Relaxed structures from a DFT study of the ligand transfer F* + Al(CH3)3 → CH3* + AlF(CH3)2, which hands CH3 to a top Ga atom (originally bonded to 3 F and 2 O) on fluorinated β-Ga2O3(010), with 11.6 F per nm²

They can include metastable forms and reference structures, such as a clean host or a free molecule. Learned potentials proposed many of the starting structures, and made any amorphous part.

A slab (1 Al, 3 C, 32 F, 48 Ga, 9 H and 56 O atoms), relaxed in r2SCAN+rVV10 with the first 48 atoms held:
149
Lattice="11.595 0 0 -2.9132 11.8541 0 0 0 27.5" pbc="T T F"
F 0.421 1.846 6.002
F 6.207 1.847 6.006
F 2.45 10.017 6.001
F 8.243 10.016 6
F 1.438 5.93 6.186
F 7.235 5.929 6.186
F 4.337 5.929 6.371
F 10.134 5.93 6.371
Ga 0.072 5.023 7.224
Ga 5.868 5.022 7.224
Ga 2.802 6.839 7.224
Ga 8.6 6.838 7.224
F 1.545 0.019 7.572
F 7.342 0.02 7.572
Ga 1.18 1.976 7.566
Ga 6.975 1.976 7.567
O 1.456 3.825 7.609
F 4.438 3.794 7.647
O 7.253 3.825 7.608
F 10.237 3.793 7.646
O 1.418 8.035 7.608
O 7.216 8.034 7.609
F -1.565 8.067 7.646
F 4.232 8.066 7.645
Ga 1.692 9.885 7.566
Ga 7.489 9.884 7.566
F 1.327 11.842 7.574
F 7.126 11.844 7.573
O 0.003 5.939 8.832
O 2.871 5.923 8.832
O 5.801 5.938 8.832
O 8.669 5.922 8.832
O 2.711 2.022 8.922
O 8.508 2.022 8.923
Ga 2.882 4.02 8.894
Ga 8.68 4.019 8.893
Ga -0.009 7.841 8.893
Ga 5.79 7.84 8.894
O 0.161 9.838 8.921
O 5.959 9.839 8.92
Ga 4.268 1.071 9.055
Ga 10.066 1.071 9.054
O 0.104 1.823 9.086
O 5.9 1.823 9.087
O 2.77 10.037 9.085
O 8.567 10.038 9.085
Ga -1.396 10.79 9.053
Ga 4.402 10.79 9.053
Ga 5.759 4.842 10.317
Ga -0.037 4.856 10.326
Ga 2.907 7.008 10.327
Ga 8.713 7.014 10.319
O 4.15 3.966 10.38
O 9.955 3.972 10.375
O -1.281 7.904 10.375
O 4.515 7.884 10.377
O 7.333 3.845 10.467
O 1.535 3.851 10.471
O 1.343 8.024 10.477
O 7.132 8.002 10.462
O 10.062 0.047 10.573
O 4.264 0.077 10.606
Ga 1.349 1.857 10.554
Ga 7.137 1.853 10.564
Ga 1.536 10.018 10.57
Ga 7.327 9.991 10.551
O -1.394 11.798 10.587
O 4.412 11.796 10.59
Ga 2.974 4.076 11.898
Ga 8.776 4.077 11.89
O 5.847 5.845 11.868
O 0.062 5.896 11.858
O 2.811 5.994 11.876
O 8.619 5.993 11.857
Ga -0.102 7.812 11.894
Ga 5.691 7.759 11.89
O 2.782 2.074 11.99
O 8.594 2.083 11.973
O 0.096 9.797 11.997
O 5.881 9.763 11.975
Ga 10.155 1.072 12.104
O 0.168 1.947 12.066
O 5.98 1.946 12.095
O 2.694 9.947 12.091
O 8.508 9.875 12.067
Ga -1.488 10.772 12.123
Ga 4.318 10.786 12.145
Ga 4.363 1.084 12.17
O 4.209 4.063 13.392
O 10.018 4.131 13.363
Ga 5.842 4.821 13.395
Ga 0.048 4.889 13.391
Ga 2.812 7.018 13.406
Ga 8.636 6.998 13.393
O 4.455 7.739 13.371
O -1.336 7.778 13.383
Ga 1.417 1.884 13.541
O 1.598 3.93 13.497
O 7.421 3.91 13.515
O 7.054 7.909 13.491
O 1.265 7.981 13.546
Ga 7.211 9.93 13.516
Ga 7.268 1.882 13.563
Ga 1.468 10.021 13.608
O -1.475 11.819 13.646
O 4.409 11.837 13.65
O 7.227 11.838 13.584
O 4.357 0.08 13.73
F 5.78 2.145 14.844
O 8.674 2.118 14.837
F -0.121 2.198 14.775
F 8.717 9.606 14.822
F 2.997 9.73 14.764
O 2.746 2.087 14.862
Ga 3.056 3.947 14.868
Ga 8.936 3.964 14.875
F 2.787 5.918 14.879
F 5.882 5.901 14.882
F 8.587 5.928 14.882
F 0.095 5.961 14.879
Ga -0.219 7.942 14.878
Ga 5.555 7.854 14.874
O 5.876 9.691 14.851
O 0.03 9.823 14.876
Ga 10.075 0.945 15.175
Ga -1.516 10.816 15.214
Ga 4.278 1.074 15.327
Ga 4.572 10.9 15.273
F 11.557 0.035 15.979
F 6.043 11.822 16.275
F 3.451 11.628 16.412
F 3.755 4.027 16.473
F 9.679 4.101 16.451
F 4.822 7.739 16.454
F -0.952 7.811 16.458
F -0.993 10.929 17.054
C 4.143 0.9 17.258
H 3.258 1.504 17.518
H 0.865 2.128 17.49
H 1.25 11.709 17.563
H 5.001 1.388 17.715
Al 2.066 0.095 18.487
C 0.87 1.612 18.454
H -0.159 1.293 18.65
H 1.128 2.349 19.218
H 0.522 10.11 19.599
C -0.087 10.947 19.946
H -0.873 10.532 20.583
H 0.54 11.575 20.583

A slab (1 C, 31 F, 48 Ga, 3 H and 56 O atoms), relaxed in r2SCAN+rVV10 with the first 48 atoms held:
139
Lattice="11.595 0 0 -2.9132 11.8541 0 0 0 27.5" pbc="T T F"
F 0.421 1.846 6.002
F 6.207 1.847 6.006
F 2.45 10.017 6.001
F 8.243 10.016 6
F 1.438 5.93 6.186
F 7.235 5.929 6.186
F 4.337 5.929 6.371
F 10.134 5.93 6.371
Ga 0.072 5.023 7.224
Ga 5.868 5.022 7.224
Ga 2.802 6.839 7.224
Ga 8.6 6.838 7.224
F 1.545 0.019 7.572
F 7.342 0.02 7.572
Ga 1.18 1.976 7.566
Ga 6.975 1.976 7.567
O 1.456 3.825 7.609
F 4.438 3.794 7.647
O 7.253 3.825 7.608
F 10.237 3.793 7.646
O 1.418 8.035 7.608
O 7.216 8.034 7.609
F -1.565 8.067 7.646
F 4.232 8.066 7.645
Ga 1.692 9.885 7.566
Ga 7.489 9.884 7.566
F 1.327 11.842 7.574
F 7.126 11.844 7.573
O 0.003 5.939 8.832
O 2.871 5.923 8.832
O 5.801 5.938 8.832
O 8.669 5.922 8.832
O 2.711 2.022 8.922
O 8.508 2.022 8.923
Ga 2.882 4.02 8.894
Ga 8.68 4.019 8.893
Ga -0.009 7.841 8.893
Ga 5.79 7.84 8.894
O 0.161 9.838 8.921
O 5.959 9.839 8.92
Ga 4.268 1.071 9.055
Ga 10.066 1.071 9.054
O 0.104 1.823 9.086
O 5.9 1.823 9.087
O 2.77 10.037 9.085
O 8.567 10.038 9.085
Ga -1.396 10.79 9.053
Ga 4.402 10.79 9.053
Ga -0.042 4.856 10.328
Ga 5.756 4.853 10.326
Ga 2.913 7.008 10.327
Ga 8.713 7.007 10.326
O 4.15 3.974 10.378
O 9.951 3.969 10.379
O -1.279 7.895 10.38
O 4.517 7.894 10.379
O 1.531 3.854 10.47
O 7.33 3.852 10.472
O 1.341 8.015 10.474
O 7.137 8.007 10.468
O 4.266 0.065 10.597
O 10.062 0.055 10.581
Ga 1.344 1.862 10.561
Ga 7.134 1.86 10.565
Ga 1.535 10.009 10.564
Ga 7.328 9.997 10.556
O -1.391 11.802 10.577
O 4.412 11.802 10.578
Ga 2.971 4.073 11.897
Ga 8.77 4.069 11.898
O 0.05 5.875 11.875
O 5.854 5.87 11.873
O 2.817 5.994 11.874
O 8.628 5.992 11.875
Ga -0.096 7.791 11.898
Ga 5.696 7.784 11.896
O 2.782 2.076 11.977
O 8.576 2.078 11.986
O 0.096 9.783 11.994
O 5.891 9.778 11.985
Ga 10.152 1.085 12.112
O 0.173 1.948 12.084
O 5.967 1.942 12.083
O 2.704 9.914 12.09
O 8.501 9.896 12.075
Ga -1.486 10.77 12.101
Ga 4.317 10.779 12.11
Ga 4.352 1.074 12.163
O 4.213 4.084 13.37
O 10.014 4.064 13.377
Ga 0.042 4.843 13.399
Ga 5.839 4.844 13.4
Ga 2.838 7.003 13.411
Ga 8.643 7.015 13.401
O -1.331 7.801 13.385
O 4.459 7.788 13.382
O 1.6 3.905 13.51
O 7.404 3.913 13.517
O 7.075 7.947 13.517
O 1.285 7.964 13.536
Ga 7.241 9.988 13.549
O 10.122 0.041 13.624
Ga 1.444 1.86 13.556
Ga 7.207 1.867 13.573
Ga 1.446 10.009 13.568
O -1.461 11.801 13.616
O 4.367 11.809 13.628
O 4.32 0.048 13.687
O 2.791 2.093 14.846
F 5.736 2.093 14.816
F -0.043 2.061 14.873
O 8.565 2.109 14.89
Ga 3.099 3.935 14.874
Ga 8.885 3.967 14.875
F 0.095 5.938 14.872
F 2.783 5.904 14.876
F 5.9 5.934 14.88
F 8.588 5.924 14.875
Ga -0.197 7.89 14.883
Ga 5.592 7.879 14.878
O 5.916 9.736 14.889
O 0.116 9.757 14.92
F 2.92 9.799 14.893
F 8.714 9.759 14.857
Ga 10.012 1.057 15.195
Ga -1.359 10.789 15.175
Ga 4.483 10.794 15.189
Ga 4.216 1.008 15.356
F 3.945 4.052 16.395
F 9.762 4.063 16.379
F -1.055 7.794 16.398
F 4.707 7.801 16.379
F 10.116 0.01 16.557
F -1.553 11.78 16.572
F 4.254 11.781 16.581
C 4.352 0.332 17.146
H 1.614 11.112 17.16
H 3.415 0.562 17.647
H 5.186 0.835 17.627

A molecule (1 Al, 2 C, 1 F and 6 H atoms), relaxed in r2SCAN+rVV10:
10
pbc="F F F"
F 0.325 1.149 -1.928
Al 0.09 0.303 -0.523
C 1.662 0.016 0.572
H 2.034 0.966 0.967
H 1.48 -0.643 1.423
H 2.48 -0.409 -0.015
C -1.729 -0.265 -0.168
H -2.393 0.599 -0.076
H -2.122 -0.861 -0.996
H -1.827 -0.855 0.744
